Relaxed surfaces of Sc7GeS5 (Cmcm)

Miller indices refer to the conventional cell with roughly a = 3.7 Å, b = 12.1 Å, c = 21.6 Å. A slab's termination, or an adsorbate's site, needn't be the most stable one. Unless it was free, the lattice is the bulk crystal's, which may come from another functional.

A (025) slab (10 Ge, 50 S and 70 Sc atoms), relaxed in r2SCAN with the first 35 atoms held:
130
Lattice="3.7074 0 0 1.8537 37.078 0 0 0 34.7102" pbc="T T F"
S 1.854 36.122 15.071
Sc 3.707 27.195 15.293
S 1.854 2.163 15.378
Sc 1.854 14.208 15.463
S 3.707 5.282 15.685
S 3.707 15.991 15.798
Ge 3.707 12.121 15.871
S 1.854 8.397 16.048
Sc 3.707 30.881 16.028
Sc 1.854 17.73 16.297
Sc 1.854 33.899 16.287
S 3.707 19.547 16.476
Sc 3.707 36.878 16.733
Sc 1.854 21.323 16.803
Sc 3.707 3.066 17.005
S 3.707 23.154 17.132
Sc 1.854 6.165 17.26
Sc 3.707 9.431 17.532
Sc 1.854 24.986 17.462
S 3.707 26.762 17.789
Sc 1.854 12.409 17.978
Sc 1.854 28.579 17.967
S 3.707 0.834 18.217
Sc 3.707 15.428 18.236
Ge 3.707 34.187 18.394
S 3.707 30.318 18.467
S 1.854 3.949 18.58
Sc 1.854 32.1 18.802
S 3.707 7.068 18.887
Sc 3.707 19.113 18.972
S 1.854 10.187 19.194
S 1.854 20.896 19.307
Ge 1.854 17.027 19.38
Sc 1.854 35.786 19.537
S 3.707 13.302 19.557
Sc 1.854 34.901 7.643
Sc 1.854 0.749 7.817
Sc 1.854 4.423 8.519
S 3.707 6.204 8.509
S 1.854 32.546 8.644
Ge 3.707 2.332 8.983
S 3.707 35.682 9.098
S 3.707 9.685 9.271
Sc 1.854 7.8 9.511
Sc 1.854 11.381 9.905
S 3.707 13.265 9.933
Sc 1.854 30.519 10.217
Sc 3.707 33.425 10.241
Sc 1.854 36.747 10.496
Sc 1.854 14.993 10.598
S 3.707 16.843 10.573
Sc 1.854 2.615 11.016
S 1.854 28.155 11.046
Sc 3.707 5.572 11.092
Sc 1.854 18.541 11.273
S 3.707 20.383 11.27
S 3.707 31.26 11.64
Sc 1.854 22.249 11.76
Ge 3.707 24.167 11.78
Sc 3.707 9.23 11.858
S 1.854 34.356 11.885
S 1.854 0.387 12.213
S 1.854 11.008 12.316
Ge 1.854 7.158 12.352
Sc 1.854 25.992 12.403
S 3.707 3.516 12.569
Sc 3.707 12.791 12.61
Sc 3.707 28.95 12.69
S 1.854 14.551 13.008
Sc 3.707 16.352 13.236
Sc 1.854 31.987 13.233
Sc 3.707 35.247 13.513
S 1.854 18.158 13.713
Sc 3.707 1.277 13.793
Sc 3.707 19.983 13.935
Sc 1.854 4.556 14.015
S 1.854 21.79 14.249
Sc 3.707 7.507 14.464
Sc 3.707 23.638 14.474
Sc 1.854 10.532 14.734
S 3.707 33.019 14.727
S 1.854 25.411 14.932
Ge 1.854 29.279 14.878
Sc 1.854 1.723 19.803
Sc 3.707 22.637 19.841
S 1.854 24.469 20.045
Sc 3.707 4.668 20.25
Sc 3.707 26.263 20.349
Sc 1.854 7.971 20.492
S 1.854 28.112 20.555
Sc 3.707 11.073 20.764
Sc 1.854 14.32 21.021
Sc 3.707 29.93 21.026
S 1.854 31.734 21.256
Sc 3.707 17.288 21.473
S 1.854 5.718 21.696
Sc 1.854 20.357 21.744
Sc 3.707 33.496 21.652
Ge 3.707 2.064 21.916
S 1.854 35.283 21.951
S 3.707 8.866 22.088
S 1.854 11.96 22.396
Sc 3.707 37.066 22.405
Sc 1.854 23.987 22.56
S 3.707 15.083 22.703
Ge 3.707 22.001 22.723
S 1.854 18.179 22.999
S 3.707 25.868 23.015
Sc 1.854 27.717 22.995
Sc 1.854 3.655 23.17
Sc 3.707 6.621 23.252
S 3.707 29.428 23.685
Sc 1.854 31.283 23.664
Sc 1.854 9.551 23.824
Sc 3.707 12.873 24.045
Sc 1.854 16.037 24.334
Sc 3.707 19.082 24.342
S 3.707 33.017 24.328
Sc 1.854 34.907 24.36
Sc 3.707 1.416 24.752
S 3.707 36.606 24.991
Ge 1.854 6.887 25.284
S 3.707 10.633 25.287
S 1.854 13.783 25.548
S 1.854 3.013 25.75
Sc 3.707 4.795 25.741
S 3.707 17.005 25.9
Sc 3.707 8.43 26.47
Sc 1.854 11.568 26.772
Sc 3.707 14.672 26.925

A (135) slab (10 Ge, 50 S and 70 Sc atoms), relaxed in r2SCAN with the first 57 atoms held:
130
Lattice="8.2037 0 0 -3.8415 25.5175 0 0 0 28.5502" pbc="T T F"
Sc 0.685 14.535 11.733
S 0.589 0.774 11.883
S 3.177 15.328 11.971
S 1.404 4.365 12.059
Sc 5.67 16.122 12.208
Sc 1.629 23.304 12.338
S -0.076 16.907 12.403
Sc 6.334 1.286 12.508
Sc 2.344 17.833 12.644
Ge 2.396 8.46 12.744
Sc 7.188 4.981 12.791
Sc -0.306 8.444 12.77
S 4.854 18.455 12.792
Sc -0.884 19.234 12.991
S -0.837 23.818 12.956
S 3.842 1.842 13.123
S 4.678 5.382 13.29
Sc 4.725 9.966 13.255
S -1.012 10.746 13.454
Ge 1.446 20.741 13.501
Sc 4.147 20.757 13.476
Sc -3.347 24.22 13.455
Sc 1.498 11.368 13.602
Sc 1.349 2.397 13.738
S 3.917 12.294 13.843
Sc 2.212 5.897 13.908
Sc -1.829 13.079 14.038
S 2.438 24.835 14.187
S 0.664 13.873 14.275
S 7.094 2.91 14.363
Sc 3.157 14.666 14.513
Sc -0.884 21.848 14.642
S 5.615 15.451 14.707
Sc -0.02 25.348 14.813
Sc -0.169 16.377 14.948
Ge -0.117 7.004 15.049
Sc 4.675 3.525 15.095
Sc 5.385 6.988 15.075
S 2.341 17 15.097
Sc 4.807 17.779 15.296
S -3.35 22.363 15.261
S 1.328 0.386 15.427
S 2.165 3.927 15.594
Sc 2.212 8.511 15.559
S 4.678 9.29 15.758
Ge -1.067 19.285 15.806
Sc 1.634 19.301 15.78
Sc 2.344 22.764 15.759
Sc -1.016 9.912 15.906
Sc 7.039 0.941 16.042
S 1.404 10.838 16.148
Sc -0.301 4.441 16.212
Sc 3.862 11.623 16.342
S -0.076 23.38 16.492
S -1.849 12.417 16.579
S 4.581 1.454 16.667
Sc 0.644 13.211 16.817
S 6.167 7.302 7.448
Ge -0.654 11.717 8.202
Sc 4.976 11.425 8.347
S 0.543 4.605 8.568
Sc 4.048 7.877 8.557
S 1.566 8.246 8.579
S 4.034 13.727 8.608
Sc 1.581 12.94 8.839
Sc -0.876 8.843 9.061
S 0.75 15.277 9.124
Sc 6.447 5.418 9.168
Sc -1.673 14.27 9.168
Sc 3.237 15.959 9.593
S -2.52 16.803 9.554
S 3.917 5.692 9.735
S 2.416 18.372 9.917
Sc -0.065 17.55 10.03
Sc 0.561 2.86 10.3
Sc 1.442 6.305 10.298
S -0.898 19.941 10.31
Sc 4.031 24.563 10.313
Ge 4.959 9.822 10.434
Sc 2.179 9.872 10.43
Sc 4.835 19.162 10.439
S 1.625 25.263 10.592
S 6.338 3.317 10.832
Sc 1.564 20.552 10.812
Sc -0.963 11.426 10.943
S -0.99 6.893 10.959
Ge 3.916 22.014 11.026
S 1.532 12.194 11.207
Sc 4.042 12.832 11.201
Sc 3.029 0.216 11.304
Sc -1.629 22.124 11.299
Sc 3.89 3.856 11.503
Sc 4.733 7.311 11.633
S -1.775 13.749 11.595
Sc 4.809 20.427 16.918
S 3.102 13.998 16.955
Sc -2.588 23.906 17.067
Sc 2.964 5.632 17.236
Sc 2.134 2.002 17.26
S -0.209 15.556 17.342
Sc 5.485 14.925 17.353
Ge 5.622 5.732 17.533
Sc 2.284 16.321 17.609
S 2.32 20.867 17.568
Sc -0.232 7.198 17.739
S 3.16 24.439 17.771
Sc -0.234 21.151 17.942
S -0.311 2.492 17.956
Sc 4.701 8.584 18.112
Ge 4.562 17.92 18.103
S 2.23 7.808 18.241
Sc -0.855 17.876 18.151
Sc 0.724 24.99 18.155
Sc 5.482 3.177 18.255
Sc 1.394 10.2 18.52
S -1.086 9.378 18.634
S -2.505 22.048 18.799
S 3.847 10.949 18.995
Sc 6.292 11.791 18.958
Sc 3.263 22.304 19.29
S 0.574 12.475 19.429
Sc 2.992 13.487 19.384
Sc 2.218 18.955 19.471
Sc -0.263 14.815 19.71
S 5.489 14.025 19.946
S -0.214 19.566 19.976
Sc -2.708 19.863 19.99
Sc 4.549 16.337 20.201
Ge 1.965 16.059 20.343
S 3.36 20.542 21.085

A (012) slab (6 Ge, 30 S and 42 Sc atoms), relaxed in r2SCAN with the first 46 atoms held:
78
Lattice="3.7074 0 0 0 32.3638 0 0 0 30.4618" pbc="T T F"
Sc 0 8.082 11.737
S 0 25.546 11.854
S 1.854 9.811 12.254
Sc 1.854 19.982 12.301
Sc 1.854 2.08 12.601
Sc 0 11.598 12.629
S 1.854 28.603 12.552
Ge 0 32.325 12.781
Sc 0 23.2 12.926
S 0 3.816 13.127
S 1.854 13.273 13.314
Sc 1.854 26.253 13.515
Ge 1.854 17.127 13.661
Sc 1.854 5.49 13.813
Sc 0 15.009 13.84
S 0 20.85 13.889
Sc 0 29.47 14.14
S 0 7.277 14.187
S 1.854 23.906 14.587
Sc 1.854 9.007 14.705
Sc 1.854 0.019 14.906
Sc 0 18.593 14.971
S 0 10.792 15.231
S 0 26.974 15.231
Sc 0 2.992 15.491
Sc 1.854 21.566 15.556
Sc 1.854 12.577 15.757
S 1.854 30.042 15.874
S 0 14.307 16.274
Sc 0 24.478 16.321
S 0 0.735 16.573
Sc 0 6.576 16.622
Sc 1.854 16.094 16.649
Ge 1.854 4.457 16.801
Sc 1.854 27.696 16.946
S 1.854 8.312 17.148
S 0 17.769 17.334
Sc 0 30.748 17.536
Ge 0 21.623 17.681
Sc 0 9.986 17.833
Sc 1.854 19.505 17.86
S 1.854 25.345 17.909
Sc 1.854 1.602 18.161
S 1.854 11.773 18.208
S 0 28.402 18.608
Sc 0 13.503 18.725
Sc 0 26.432 7.774
S 0 24.053 8.434
Sc 0 30.025 8.693
Ge 1.854 27.906 8.902
S 1.854 31.803 8.89
Sc 0 21.928 9.804
Sc 0 0.909 10.057
S 1.854 2.811 10.051
Sc 1.854 25.031 10.051
S 0 19.5 10.44
Sc 0 4.457 10.792
Sc 0 27.878 10.927
S 1.854 6.342 11.041
S 1.854 22.549 11.277
Sc 1.854 30.852 11.373
Sc 0 17.391 11.68
Sc 0 4.193 18.782
Sc 1.854 23.096 19.089
S 1.854 31.399 19.184
S 1.854 15.242 19.421
Sc 0 26.07 19.535
Sc 0 17.127 19.67
S 0 2.084 20.022
S 1.854 18.774 20.411
Sc 0 20.676 20.405
Sc 1.854 28.917 20.411
Sc 0 32.02 20.658
S 1.854 22.145 21.572
Ge 1.854 26.043 21.56
Sc 0 23.923 21.769
S 0 29.896 22.028
Sc 0 27.516 22.688

A (131) slab (8 Ge, 40 S and 56 Sc atoms), relaxed in r2SCAN with the first 40 atoms held:
104
Lattice="8.2037 0 0 2.5132 21.7452 0 0 0 26.9984" pbc="T T F"
Sc 8.034 7.316 11.371
Sc 7.239 13.682 11.436
S 6.43 19.107 11.37
Sc 4.011 18.167 11.544
S 9.704 17.54 11.674
S 5.615 8.184 11.774
Sc 7.239 16.75 11.824
Sc 2.207 15.165 12.03
Ge 4.909 15.169 12
Sc 3.157 8.913 12.123
S 8.868 9.677 12.444
Sc 6.375 10.44 12.765
Ge 4.623 4.184 12.888
Sc 7.325 4.188 12.858
Sc 2.293 2.604 13.065
S 3.917 11.17 13.115
S 8.031 1.814 13.215
Sc 5.521 1.187 13.344
S 3.102 0.246 13.518
Sc 2.293 5.671 13.452
Sc 1.498 12.038 13.517
Sc 3.157 21.198 13.675
S 8.031 6.399 13.794
S 7.191 12.613 13.798
S 8.868 20.379 13.796
Sc 6.375 19.559 13.918
Sc 5.521 6.974 14.075
Sc 4.725 13.341 14.14
S 3.917 18.766 14.074
Sc 9.701 17.825 14.248
S 7.191 17.198 14.378
S 3.102 7.842 14.478
Sc 4.725 16.408 14.528
Ge 2.396 14.828 14.704
Sc 7.898 14.824 14.734
Sc 8.847 8.572 14.827
S 6.355 9.335 15.148
Sc 3.862 10.099 15.47
Ge 2.11 3.843 15.592
Sc 4.812 3.847 15.562
Ge 1.381 4.901 7.41
S 4.809 2.482 7.631
Sc 4.03 4.853 7.707
S 8.117 0.901 7.944
Sc 7.312 3.3 7.853
Sc 2.324 1.874 8.123
Sc 7.302 6.308 8.243
S 4.805 7.169 8.231
S 5.687 21.066 8.3
Sc 5.643 0.227 8.438
S 8.947 19.496 8.558
Sc 3.228 20.329 8.715
Sc 2.308 7.617 8.841
S 4.015 17.865 8.763
S 8.098 8.607 8.919
Sc 6.518 18.56 8.968
Ge 7.492 15.882 9.193
Sc 9.756 17.214 9.236
Sc 4.923 15.604 9.432
Sc 5.629 9.192 9.537
S 3.144 10.062 9.64
Sc 1.655 4.536 10.144
Ge 7.136 4.519 10.25
Sc 8.869 10.685 10.216
Sc 4.794 2.951 10.331
S 6.399 11.549 10.3
Sc 8.017 1.589 10.601
S 2.337 2.15 10.572
Sc 4.786 6.03 10.729
S 5.614 0.608 10.87
Sc 3.938 12.28 10.882
S 9.676 12.956 11.02
Sc 5.668 21.541 10.978
S 2.333 6.739 11.147
S 3.172 20.742 11.133
Sc 8.884 19.912 11.244
Sc 8.005 2.232 15.656
S 1.419 10.844 15.75
Sc 3.061 0.77 15.916
S 5.547 1.5 16.081
Sc 7.995 5.396 16.057
Sc 7.196 11.631 16.243
Sc 8.853 20.813 16.201
S 4.668 12.292 16.437
S 3.136 21.677 16.372
Sc 3.929 19.201 16.488
S 6.391 20.083 16.609
S 5.543 5.993 16.65
Sc 3.051 6.71 16.652
Sc 7.24 17.531 16.819
Sc 2.177 12.987 16.873
S 9.657 18.502 16.939
Sc 2.294 16.146 17.065
S 8.829 7.442 17.312
Sc 5.491 14.496 17.301
S 4.757 16.911 17.254
Sc 6.349 8.318 17.38
Ge 8.136 14.835 17.526
S 3.847 8.913 17.905
Sc 1.354 9.853 18.009
Sc 4.645 11.231 18.641
S 7.105 10.37 18.715
Sc 8.036 12.685 19.085
S 2.251 11.879 19.306

A (025) slab (6 Ge, 30 S and 42 Sc atoms), relaxed in r2SCAN with the first 33 atoms held:
78
Lattice="3.7074 0 0 1.8537 37.078 0 0 0 27.2464" pbc="T T F"
S 3.707 20.507 11.449
S 3.707 31.216 11.562
Sc 1.854 22.29 11.783
S 1.854 34.336 11.869
Sc 3.707 9.303 11.954
S 1.854 0.377 12.176
S 1.854 11.086 12.289
Ge 1.854 7.216 12.362
S 3.707 3.492 12.538
Sc 1.854 25.975 12.519
Sc 3.707 12.825 12.788
Sc 3.707 28.994 12.778
S 1.854 14.642 12.967
Sc 1.854 31.972 13.223
Sc 3.707 16.417 13.294
Sc 3.707 35.239 13.496
S 1.854 18.249 13.623
Sc 3.707 1.259 13.751
Sc 1.854 4.526 14.023
Sc 3.707 20.081 13.953
S 1.854 21.856 14.279
Sc 3.707 7.504 14.468
Sc 3.707 23.673 14.458
Sc 1.854 10.523 14.727
S 3.707 33.007 14.708
Ge 1.854 29.282 14.885
S 1.854 25.412 14.958
S 1.854 36.122 15.071
Sc 3.707 27.195 15.293
S 1.854 2.163 15.378
Sc 1.854 14.208 15.463
S 3.707 5.282 15.685
S 3.707 15.991 15.798
Sc 1.854 34.952 7.595
Sc 1.854 0.769 7.798
S 3.707 29.116 8.439
Sc 1.854 4.472 8.539
S 3.707 6.259 8.554
S 1.854 32.614 8.62
Ge 3.707 2.364 8.948
S 3.707 35.692 9.075
S 3.707 9.736 9.341
Sc 1.854 7.857 9.55
Sc 1.854 30.242 9.763
Sc 1.854 11.461 9.895
S 3.707 13.338 9.979
Sc 3.707 27.163 9.979
Sc 3.707 33.436 10.215
Sc 1.854 36.762 10.472
Sc 1.854 15.097 10.579
S 3.707 16.938 10.565
Sc 1.854 2.621 10.989
Sc 3.707 5.603 11.129
Sc 1.854 18.657 11.254
S 1.854 28.166 11.261
Ge 3.707 24.311 11.548
Ge 3.707 12.195 15.704
Sc 1.854 17.839 15.991
S 1.854 8.367 16.079
Sc 3.707 30.896 16.116
Sc 1.854 33.882 16.255
S 3.707 19.562 16.682
Sc 1.854 21.406 16.669
Sc 3.707 36.846 16.765
Sc 3.707 3.065 17.042
Sc 1.854 6.081 17.212
Sc 3.707 9.672 17.152
S 3.707 23.168 17.262
Sc 1.854 25.046 17.352
Sc 1.854 28.648 17.697
S 3.707 26.767 17.909
S 3.707 0.815 18.18
Ge 3.707 34.148 18.298
S 1.854 3.939 18.632
S 3.707 30.249 18.695
Sc 1.854 32.038 18.712
Sc 1.854 35.742 19.448
Sc 1.854 1.591 19.642

A (132) slab (8 Ge, 40 S and 56 Sc atoms), relaxed in r2SCAN:
104
Lattice="8.2037 0 0 -3.1773 22.2517 0 0 0 27.0848" pbc="T T F"
S -0.946 7.032 7.795
Sc 1.464 6.238 7.89
Sc 4.866 7.599 8.518
S 2.404 8.452 8.571
S 4.775 1.87 9.19
S 8.094 0.252 9.34
Ge 1.381 4.001 9.29
Sc -0.047 8.892 9.328
Sc 4.022 4.258 9.462
S 5.665 9.803 9.512
S -1.667 17.686 9.541
S -0.012 20.9 9.469
Sc 2.301 1.198 9.613
Sc 7.235 2.599 9.569
S 3.255 19.322 9.559
Ge 1.818 15.657 9.743
Sc 2.437 21.786 9.744
Sc -2.466 20.124 9.799
Sc 0.834 18.341 9.877
Sc -0.772 15.365 10.01
Sc 4.081 16.978 9.979
Sc 7.319 5.677 10.115
Sc 3.157 10.33 10.136
S 0.696 11.193 10.277
S 4.837 6.325 10.601
Sc 2.312 6.898 10.887
Sc 6.457 11.855 10.933
S 3.994 12.518 11.118
S -0.093 7.642 11.466
Sc 1.566 13.273 11.476
Sc 5.671 8.366 11.815
Sc 4.798 2.039 11.899
Sc 1.716 3.613 12.019
Sc 7.998 0.652 12.056
S 2.328 1.194 12.084
Ge 7.191 3.629 12.106
S -2.517 20.255 12.245
Sc -0.025 21.068 12.168
S 2.422 21.899 12.218
S 3.179 9.085 12.257
Sc 4.742 14.6 12.336
Sc -1.627 17.608 12.31
S 0.744 18.646 12.344
Sc 3.196 19.435 12.257
Sc 1.577 16.254 12.446
Ge -0.701 14.638 12.525
S 4.059 17.035 12.464
Sc 0.701 9.794 12.595
Sc 4.826 5.035 12.75
S 6.426 10.516 13.03
S 2.35 5.685 13.282
Sc -0.167 6.164 13.544
Sc 4.009 11.414 13.54
S 1.491 11.892 13.802
S 5.619 7.062 14.054
Sc -0.985 12.543 14.334
Sc 3.141 7.784 14.49
S 7.986 0.542 14.62
Sc 2.265 1.323 14.638
Ge 4.543 2.94 14.56
Sc 7.303 2.978 14.749
S -0.08 21.183 14.741
S 0.662 8.492 14.827
S 3.181 19.575 14.84
Sc -2.532 20.395 14.828
Sc 2.291 22.222 14.775
S -1.757 17.93 14.867
Sc 0.69 18.761 14.917
Ge 4.854 13.949 14.979
S 1.514 16.383 15.001
Sc 4.047 16.926 15.029
Sc 2.125 13.965 15.066
Sc -0.957 15.538 15.185
Sc 6.375 9.212 15.27
Sc 2.276 4.305 15.609
S 3.935 9.936 15.619
S -0.153 5.06 15.967
Sc 5.588 5.723 16.152
Sc 1.529 10.68 16.198
S -0.995 11.252 16.484
S 3.145 6.385 16.808
Sc 0.684 7.248 16.949
Sc 4.726 11.901 16.97
Sc 7.964 0.6 17.106
Sc 4.614 2.213 17.075
Sc -0.17 21.489 17.208
Ge 2.023 1.921 17.342
Sc -1.772 18.043 17.341
Sc 3.13 19.706 17.286
Sc 4.81 14.979 17.516
Sc 1.541 16.38 17.472
S -2.591 20.508 17.526
S 2.331 22.144 17.543
S 6.38 7.775 17.573
Sc -0.18 13.32 17.623
S 0.676 18.93 17.615
S 3.951 17.326 17.745
Sc 3.889 8.686 17.757
Ge 2.46 13.577 17.795
S -0.934 15.707 17.894
S 1.438 9.125 18.514
Sc -1.025 9.979 18.567
Sc 2.377 11.34 19.195
S 4.788 10.546 19.29

A (001) slab (4 Ge, 20 S and 28 Sc atoms), relaxed in r2SCAN with the first 30 atoms held:
52
Lattice="6.3096 0 0 -2.1784 7.0876 0 0 0 36.4737" pbc="T T F"
S 5.219 1.604 12.098
S 4.13 5.148 12.098
Sc 3.102 2.893 12.863
Sc 2.013 6.436 12.863
Ge 2.251 0.692 14.409
Sc -0.172 1.886 14.409
Ge 1.162 4.236 14.409
Sc -1.261 5.43 14.409
Sc 3.102 2.893 15.955
Sc 2.013 6.436 15.955
S 5.219 1.604 16.72
S 4.13 5.148 16.72
Sc 1.084 0.333 17.325
Sc -0.006 3.877 17.325
S 2.051 2.57 18.237
S 0.962 6.113 18.237
Sc 4.158 1.278 19.004
Sc 3.069 4.822 19.004
S 0 0 19.802
S -1.089 3.544 19.802
Sc 1.063 2.266 20.6
Sc -0.027 5.81 20.6
S 3.169 0.974 21.367
S 2.08 4.518 21.367
Sc 4.137 3.211 22.279
Sc 3.047 6.754 22.279
S 0.002 1.94 22.885
S -1.088 5.484 22.885
Sc 2.118 0.651 23.65
Sc 1.029 4.195 23.65
S 2.954 0.917 7.439
Sc 1.043 2.182 8.434
Sc -0.071 5.882 8.43
S -1.09 3.561 8.911
S 4.095 7.066 9.034
Sc 4.158 1.324 9.718
Sc 3.122 4.802 9.843
S 2.064 2.572 10.625
S 0.99 6.126 10.618
Sc -0.031 3.867 11.431
Sc 1.077 0.333 11.465
Sc 5.42 1.631 25.248
Ge 2.965 2.864 25.184
Sc 4.347 5.251 25.181
Ge 1.845 6.373 25.187
Sc 2.077 0.692 26.734
Sc 1.045 4.147 26.883
S -0.995 5.537 27.578
S -0.01 1.908 27.737
Sc 4.132 3.324 27.787
Sc 3.071 6.638 27.806
S 2.322 4.57 28.985

A (132) slab (8 Ge, 40 S and 56 Sc atoms), relaxed in r2SCAN:
104
Lattice="8.2037 0 0 -3.1773 22.2517 0 0 0 27.2894" pbc="T T F"
S 0.565 11.315 7.803
Sc 2.909 10.678 7.872
S 4.056 12.716 8.558
Sc -1.582 12.3 8.721
S 2.28 1.204 9.3
Sc 1.586 13.19 9.334
Ge 7.056 3.623 9.419
S 2.412 21.869 9.423
S 0.726 18.661 9.624
S -2.533 20.255 9.58
Sc 7.996 0.567 9.744
Sc 4.779 1.991 9.653
Sc 1.499 3.531 9.696
S 3.09 9.115 9.656
Ge -0.728 14.799 9.672
S 4.011 17.068 9.688
Sc -0.064 21.125 9.835
Sc 3.207 19.484 9.907
Sc 4.707 14.671 10.037
Sc -1.703 17.717 9.957
Sc 1.572 16.306 10.069
Sc 0.741 10.102 10.155
Sc 4.776 4.905 10.412
S 6.421 10.491 10.448
S 2.29 5.722 10.53
Sc 4.008 11.327 10.903
Sc -0.207 6.07 11.168
S 5.615 7.041 11.391
S 1.574 11.952 11.505
Sc -0.906 12.602 11.73
Sc 3.146 7.747 11.826
Sc 2.266 1.342 12.025
Sc 7.36 2.941 12.097
Sc 2.307 22.228 12.136
S 8.004 0.525 12.219
Ge 4.618 2.897 12.2
S 0.644 8.432 12.249
Sc 0.684 18.794 12.319
Sc -2.548 20.406 12.279
S -0.096 21.228 12.311
Sc 4.061 16.988 12.42
S -1.764 17.984 12.426
S 3.174 19.601 12.364
Sc 2.341 14.053 12.513
Sc -0.898 15.622 12.508
Ge 5.05 14.002 12.611
S 1.54 16.423 12.564
Sc 6.385 9.152 12.673
Sc 2.267 4.365 12.85
S 3.926 9.848 13.147
S -0.172 5.009 13.399
Sc 5.54 5.606 13.624
Sc 1.479 10.636 13.665
S -1.013 11.234 13.89
S 3.092 6.395 14.143
Sc 4.752 11.878 14.439
Sc 0.634 7.091 14.617
Ge 1.969 2.241 14.678
S 2.301 22.072 14.726
Sc 7.917 0.621 14.782
Sc 4.677 2.189 14.777
S 0.668 18.893 14.926
S -2.598 20.51 14.863
Sc -0.22 21.506 14.87
S 6.375 7.811 15.041
S 3.938 17.266 14.979
Sc -1.814 18.088 15.011
Sc 3.157 19.7 14.971
Ge 2.401 13.346 15.089
S -0.985 15.718 15.07
Sc -0.341 13.301 15.193
Sc 1.535 16.266 15.153
Sc 4.752 14.9 15.264
Sc 3.873 8.496 15.464
Sc -0.279 3.64 15.559
S 5.445 4.291 15.784
S 1.404 9.201 15.898
Sc -0.978 10.172 16.121
Sc 3.011 4.915 16.387
S 0.598 5.751 16.842
S 4.729 10.521 16.76
Sc 2.243 11.337 16.877
Sc 6.278 6.14 17.134
Sc 2.27 22.188 17.22
Sc 2.312 1.572 17.252
Sc -2.66 20.777 17.333
Sc 0.635 19.01 17.382
Sc -0.977 15.675 17.545
Sc 3.906 17.369 17.454
Ge 7.747 1.444 17.617
S 3.929 7.127 17.633
Sc 5.52 12.711 17.593
Sc 2.24 14.251 17.637
S -0.17 21.427 17.602
S -1.83 18.239 17.71
S 3.116 19.833 17.665
Ge -0.037 12.619 17.87
S 1.429 16.625 17.867
Sc 5.433 3.053 17.956
S 4.739 15.038 17.989
Sc 0.397 3.943 18.568
S 2.963 3.527 18.732
Sc 4.11 5.564 19.418
S 6.453 4.927 19.487

A (133) slab (8 Ge, 40 S and 56 Sc atoms), relaxed in r2SCAN with the first 52 atoms held:
104
Lattice="8.2037 0 0 -0.6642 23.0713 0 0 0 28.699" pbc="T T F"
Sc 3.862 6.89 12.037
S 5.518 2.72 12.09
Sc -0.306 11.655 12.43
Ge 2.396 11.666 12.401
Sc 3.008 3.213 12.498
S 1.404 7.517 12.547
Sc 4.725 13.244 12.6
S 7.191 14.047 12.64
Sc 1.498 14.687 12.661
S 3.917 15.642 12.712
Sc 6.375 16.45 12.746
S 0.664 17.275 12.82
Sc 3.157 18.1 12.894
S 5.615 18.908 12.928
Sc -0.169 19.864 12.979
S 2.341 20.503 13
Sc 4.807 21.307 13.04
S 0.589 3.963 13.093
Sc 7.188 8.267 13.142
Sc 1.634 22.895 13.21
Ge 7.136 22.885 13.238
Sc 6.334 4.59 13.603
S 4.678 8.759 13.55
Sc 5.471 1.127 14.135
S 3.842 5.257 14.094
Sc 2.212 9.387 14.053
S 3.005 1.754 14.638
Sc 1.349 5.924 14.585
Sc 0.495 2.247 15.046
Ge -0.117 10.7 14.95
Sc 5.385 10.689 14.978
S 7.094 6.551 15.096
Sc 2.212 12.278 15.149
S 4.678 13.081 15.188
Sc 7.188 13.721 15.209
S 1.404 14.676 15.261
Sc 3.862 15.484 15.294
S 6.355 16.309 15.369
Sc 0.644 17.134 15.443
S 3.102 17.942 15.476
Sc 5.521 18.898 15.528
S -0.172 19.538 15.549
S 6.279 2.997 15.641
Sc 2.293 20.341 15.588
Sc 4.675 7.301 15.691
Ge 4.623 21.919 15.787
Sc 7.325 21.929 15.759
S 2.165 7.793 16.099
Sc 3.821 3.624 16.152
S 1.328 4.291 16.643
Sc 7.903 8.421 16.602
Sc 2.958 0.161 16.684
S 6.14 9.363 7.537
Sc 4.017 10.345 8.444
S 1.493 10.719 8.402
Sc 7.237 11.11 8.994
Ge 4.957 12.733 9.64
Sc 6.086 8.006 9.664
Sc 2.17 12.617 9.931
S 1.468 15.035 9.931
S 3.709 8.396 10.002
S 6.403 16.624 10.031
Sc 7.223 14.218 10.169
Sc 3.952 15.683 10.246
S 3.163 18.24 10.162
S -0.086 19.876 10.196
S 4.833 21.458 10.274
Sc 0.685 17.43 10.379
Sc 5.655 19.069 10.482
Ge 2.098 0.847 10.626
Sc 2.337 20.766 10.565
Sc 7.346 22.245 10.637
Sc 1.582 9.498 10.776
Sc 4.767 0.673 10.908
S 7.207 9.698 11.044
S 6.282 6.24 11.5
Sc 4.723 10.368 11.499
Sc 7.989 2.02 11.714
Sc 7.108 4.826 17.029
S 0.486 0.777 17.08
Sc 2.917 9.844 17.292
Ge 5.589 9.748 17.588
Sc -0.309 11.343 17.551
Sc 4.697 12.787 17.625
Sc 6.228 1.333 17.689
Sc 1.372 14.517 17.706
Sc 6.331 16.15 17.806
S 2.192 12.13 17.921
Sc 3.063 17.913 17.942
S 7.111 13.711 17.991
S 3.859 15.342 18.026
Sc -0.198 19.358 18.017
S 3.812 2.137 18.233
S 0.616 16.954 18.16
S 5.549 18.551 18.252
Sc 4.871 20.98 18.258
Ge 2.1 20.831 18.541
Sc 1.297 2.529 18.566
Sc -0.212 22.39 19.092
S 7.127 3.495 19.173
Sc 3.616 0.163 19.757
S 5.52 22.805 19.891
S 1.462 1.056 20.774
Sc 7.32 1.713 20.762
